Relaxed structures: Pm-3m LaAlO3(110) on P-3m1 CaMg2As2(0001)

4 cells of LaAlO3(110) on 5 of CaMg2As2(0001), with [001] along [1-100]; the film is strained by +1.5% and −0.5% in the plane and +0.1% along its normal. The learned potential PET-MAD placed the film on the substrate, for up to three pairs of terminations. DFT then relaxed up to 6 Å on each side of the interface, with the rest of the substrate held and the rest of the film rigid, and the same atoms of each slab alone.

The interface (28 Al, 30 As, 15 Ca, 28 La, 30 Mg and 84 O atoms), relaxed in r2SCAN+rVV10:
215
Lattice="0 7.5092 0 -10.8386 -3.7546 0 0 0 53.76" pbc="T T F"
Mg -8.674 -2.499 7.322
Mg -6.506 1.256 7.322
Mg -2.171 1.256 7.322
Mg -4.338 5.011 7.322
Mg -0.003 5.011 7.322
As -6.505 -1.248 7.941
As -8.673 2.506 7.941
As -4.337 2.506 7.941
As -0.002 2.506 7.941
As -2.17 6.261 7.941
Ca -10.835 -3.75 9.775
Ca -8.667 0.004 9.775
Ca -4.332 0.004 9.775
Ca -6.5 3.759 9.775
Ca -2.164 3.759 9.775
As -8.671 -2.504 11.522
As -6.503 1.251 11.522
As -2.167 1.251 11.522
As -4.335 5.006 11.522
As 0 5.006 11.522
Mg -6.503 -1.252 12.341
Mg -8.671 2.503 12.341
Mg -4.335 2.503 12.341
Mg 0 2.503 12.341
Mg -2.168 6.258 12.341
Mg -8.671 -2.503 14.243
Mg -6.503 1.251 14.243
Mg -2.168 1.252 14.243
Mg -4.335 5.006 14.243
Mg 0 5.006 14.243
As -6.503 -1.252 15.062
As -8.671 2.503 15.062
As -4.335 2.503 15.062
As 0 2.503 15.062
As -2.168 6.258 15.062
Ca -8.671 0 16.842
Ca -4.335 0 16.842
Ca 0 0 16.842
Ca -6.503 3.755 16.842
Ca -2.168 3.755 16.842
As -8.671 -2.503 18.622
As -6.503 1.251 18.622
As -2.168 1.252 18.622
As -4.335 5.006 18.622
As 0 5.006 18.622
Mg -6.503 -1.252 19.44
Mg -8.671 2.503 19.44
Mg -4.335 2.503 19.44
Mg 0 2.503 19.44
Mg -2.168 6.258 19.44
Mg -8.671 -2.503 21.342
Mg -6.503 1.251 21.342
Mg -2.168 1.252 21.342
Mg -4.335 5.006 21.342
Mg 0 5.006 21.342
As -6.49 -1.243 22.142
As -8.664 2.487 22.154
As -4.334 2.501 22.163
As -0.008 2.522 22.164
As -2.178 6.245 22.17
Ca -8.604 0.033 23.854
Ca -2.229 3.782 23.91
Ca -0.009 7.426 23.876
Ca -4.39 0.009 24.003
Ca -6.437 3.745 23.965
As -8.703 -2.536 25.328
As -2.043 1.199 25.548
As -4.575 5.052 25.882
As -6.302 1.312 25.965
Mg -10.749 -1.292 26.093
As -0.044 5.036 26.219
Mg -6.907 -1.177 26.5
Mg -8.522 2.652 26.514
Mg -2.407 6.324 26.486
Mg -3.864 2.624 26.643
O -2.744 2.863 28.331
O -7.774 -1.03 28.372
O -8.019 2.869 28.39
O -2.518 6.502 28.433
La -6.806 0.952 29.193
O -9.729 -2.805 29.348
La -1.484 0.937 29.307
La -1.378 4.631 29.298
O -4.171 0.905 29.403
Al -9.319 -0.986 29.499
O -9.445 0.885 29.51
Al -9.405 2.82 29.539
La -6.804 4.653 29.503
Al -3.972 -0.967 29.562
Al -3.99 2.802 29.616
O -4.218 4.68 29.612
O -0.147 6.511 30.538
O -5.558 -0.89 30.612
O -5.554 2.719 30.62
O -0.12 2.832 30.579
O -8.252 -1.094 30.939
O -2.815 2.729 30.945
O -2.853 -0.901 30.97
O -8.278 2.907 30.954
Al -6.801 -0.956 32.102
La -9.508 0.902 32.104
O -6.857 0.916 32.135
La -4.128 0.905 32.142
O -1.291 0.913 32.119
Al -6.813 2.785 32.126
Al -1.371 2.793 32.101
O -6.677 4.665 32.117
O -1.382 4.672 32.095
Al -1.379 6.546 32.092
La -9.554 -2.829 32.154
La -4.071 4.682 32.172
O -10.804 -0.937 33.388
O -5.383 -0.941 33.394
O -10.795 2.765 33.372
O -5.385 2.768 33.397
O -8.092 -0.993 33.511
O -8.085 2.822 33.527
O -2.666 2.789 33.516
O -2.662 6.549 33.524
O -9.503 -2.84 34.791
Al -9.503 -0.963 34.791
Al -4.084 -0.963 34.791
O -9.503 0.915 34.791
La -6.793 0.914 34.791
O -4.084 0.915 34.791
La -1.374 0.914 34.791
Al -9.503 2.792 34.791
Al -4.084 2.792 34.791
La -6.793 4.669 34.791
O -4.084 4.669 34.791
La -1.374 4.669 34.791
O -8.148 -0.963 36.127
O -5.439 -0.963 36.127
O -8.148 2.792 36.127
O -5.439 2.792 36.127
O -2.729 2.792 36.127
O -0.019 2.792 36.127
O -2.729 6.546 36.127
O -0.019 6.546 36.127
La -9.503 -2.84 37.462
Al -6.793 -0.963 37.462
La -9.503 0.915 37.462
O -6.793 0.914 37.462
La -4.084 0.915 37.462
O -1.374 0.914 37.462
Al -6.793 2.792 37.462
Al -1.374 2.792 37.462
O -6.793 4.669 37.462
La -4.084 4.669 37.462
O -1.374 4.669 37.462
Al -1.374 6.546 37.462
O -8.148 -0.963 38.797
O -5.439 -0.963 38.797
O -8.148 2.792 38.797
O -5.439 2.792 38.797
O -2.729 2.792 38.797
O -0.019 2.792 38.797
O -2.729 6.546 38.797
O -0.019 6.546 38.797
O -9.503 -2.84 40.132
Al -9.503 -0.963 40.132
Al -4.084 -0.963 40.132
O -9.503 0.915 40.132
La -6.793 0.914 40.132
O -4.084 0.915 40.132
La -1.374 0.914 40.132
Al -9.503 2.792 40.132
Al -4.084 2.792 40.132
La -6.793 4.669 40.132
O -4.084 4.669 40.132
La -1.374 4.669 40.132
O -8.086 -0.964 41.398
O -8.086 2.79 41.398
O -2.667 2.791 41.398
O -2.667 6.545 41.398
O -10.811 -0.963 41.513
O -5.392 -0.963 41.513
O -10.811 2.791 41.513
O -5.392 2.791 41.513
La -9.534 -2.837 42.783
Al -6.791 -0.964 42.804
La -9.534 0.917 42.783
O -6.766 0.913 42.807
La -4.114 0.917 42.783
O -1.347 0.913 42.807
Al -6.791 2.791 42.804
Al -1.371 2.791 42.804
O -6.766 4.668 42.807
La -4.114 4.672 42.783
O -1.347 4.668 42.807
Al -1.371 6.545 42.804
O -8.254 -0.964 43.962
O -2.834 -0.964 43.962
O -8.254 2.79 43.962
O -2.834 2.79 43.962
O -5.479 -0.964 44.275
O -5.479 2.791 44.275
O -0.06 2.791 44.275
O -0.06 6.546 44.275
Al -9.325 -0.961 45.42
Al -3.905 -0.961 45.42
Al -9.325 2.793 45.42
Al -3.905 2.793 45.42
La -6.843 0.918 45.513
La -1.423 0.918 45.513
La -6.843 4.672 45.513
La -1.423 4.672 45.513
O -9.636 -2.839 45.593
O -9.636 0.916 45.593
O -4.217 0.916 45.593
O -4.217 4.67 45.593
O -7.81 -0.963 46.479
O -7.81 2.792 46.479
O -2.391 2.792 46.479
O -2.391 6.546 46.479

The strained slab of Pm-3m LaAlO3(110) alone (28 Al, 28 La and 84 O atoms), relaxed in r2SCAN+rVV10:
140
Lattice="0 7.5092 0 -10.8386 -3.7546 0 0 0 32" pbc="T T F"
O -7.81 -0.961 6.979
O -7.81 2.794 6.979
O -2.391 2.794 6.979
O -2.391 6.548 6.979
O -9.624 -2.838 7.874
O -9.623 0.917 7.874
La -6.822 0.917 7.917
O -4.203 0.917 7.874
La -1.403 0.917 7.917
La -6.821 4.671 7.918
O -4.205 4.671 7.873
La -1.402 4.671 7.918
Al -9.312 -0.961 8.037
Al -3.893 -0.961 8.037
Al -9.312 2.794 8.037
Al -3.893 2.794 8.037
O -5.476 -0.96 9.163
O -5.476 2.793 9.164
O -0.056 2.794 9.164
O -0.057 6.548 9.163
O -8.25 -0.961 9.496
O -2.831 -0.961 9.496
O -8.25 2.794 9.496
O -2.831 2.795 9.496
Al -6.784 -0.961 10.649
O -6.753 0.917 10.639
O -1.334 0.917 10.639
Al -6.784 2.794 10.649
Al -1.364 2.794 10.649
O -6.752 4.671 10.639
O -1.333 4.671 10.64
Al -1.364 6.549 10.649
La -9.526 -2.838 10.667
La -9.526 0.917 10.667
La -4.107 0.917 10.666
La -4.106 4.671 10.668
O -10.796 -0.961 11.934
O -5.376 -0.961 11.934
O -10.795 2.794 11.934
O -5.376 2.794 11.934
O -8.071 -0.961 12.06
O -8.071 2.794 12.06
O -2.652 2.794 12.06
O -2.652 6.548 12.06
O -9.494 -2.838 13.33
Al -9.494 -0.961 13.33
Al -4.075 -0.961 13.33
O -9.494 0.916 13.33
La -6.784 0.916 13.33
O -4.075 0.916 13.33
La -1.365 0.916 13.33
Al -9.494 2.794 13.33
Al -4.075 2.794 13.33
La -6.784 4.671 13.33
O -4.075 4.671 13.33
La -1.365 4.671 13.33
O -8.139 -0.961 14.665
O -5.429 -0.961 14.665
O -8.139 2.794 14.665
O -5.429 2.794 14.665
O -2.72 2.794 14.665
O -0.01 2.794 14.665
O -2.72 6.548 14.665
O -0.01 6.548 14.665
La -9.494 -2.838 16.001
Al -6.784 -0.961 16.001
La -9.494 0.916 16.001
O -6.784 0.916 16.001
La -4.075 0.916 16.001
O -1.365 0.916 16.001
Al -6.784 2.794 16.001
Al -1.365 2.794 16.001
O -6.784 4.671 16.001
La -4.075 4.671 16.001
O -1.365 4.671 16.001
Al -1.365 6.548 16.001
O -8.139 -0.961 17.336
O -5.429 -0.961 17.336
O -8.139 2.794 17.336
O -5.429 2.794 17.336
O -2.72 2.794 17.336
O -0.01 2.794 17.336
O -2.72 6.548 17.336
O -0.01 6.548 17.336
O -9.494 -2.838 18.671
Al -9.494 -0.961 18.671
Al -4.075 -0.961 18.671
O -9.494 0.916 18.671
La -6.784 0.916 18.671
O -4.075 0.916 18.671
La -1.365 0.916 18.671
Al -9.494 2.794 18.671
Al -4.075 2.794 18.671
La -6.784 4.671 18.671
O -4.075 4.671 18.671
La -1.365 4.671 18.671
O -8.077 -0.962 19.937
O -8.077 2.792 19.937
O -2.658 2.792 19.937
O -2.658 6.547 19.937
O -10.802 -0.961 20.052
O -5.383 -0.961 20.052
O -10.802 2.793 20.052
O -5.383 2.793 20.052
La -9.525 -2.835 21.322
Al -6.782 -0.962 21.343
La -9.525 0.919 21.322
O -6.757 0.915 21.346
La -4.105 0.919 21.322
O -1.338 0.915 21.346
Al -6.782 2.793 21.343
Al -1.362 2.793 21.343
O -6.757 4.67 21.346
La -4.105 4.674 21.322
O -1.338 4.67 21.346
Al -1.362 6.547 21.343
O -8.245 -0.962 22.501
O -2.825 -0.962 22.501
O -8.245 2.792 22.501
O -2.825 2.792 22.501
O -5.471 -0.962 22.814
O -5.471 2.793 22.814
O -0.051 2.793 22.814
O -0.051 6.548 22.814
Al -9.316 -0.959 23.959
Al -3.896 -0.959 23.959
Al -9.316 2.795 23.959
Al -3.896 2.795 23.959
O -9.627 -2.837 24.132
O -9.627 0.918 24.132
La -6.834 0.92 24.052
O -4.208 0.918 24.132
La -1.414 0.92 24.052
La -6.834 4.674 24.052
O -4.208 4.672 24.132
La -1.414 4.674 24.052
O -7.801 -0.961 25.018
O -7.801 2.794 25.018
O -2.382 2.794 25.018
O -2.382 6.548 25.018
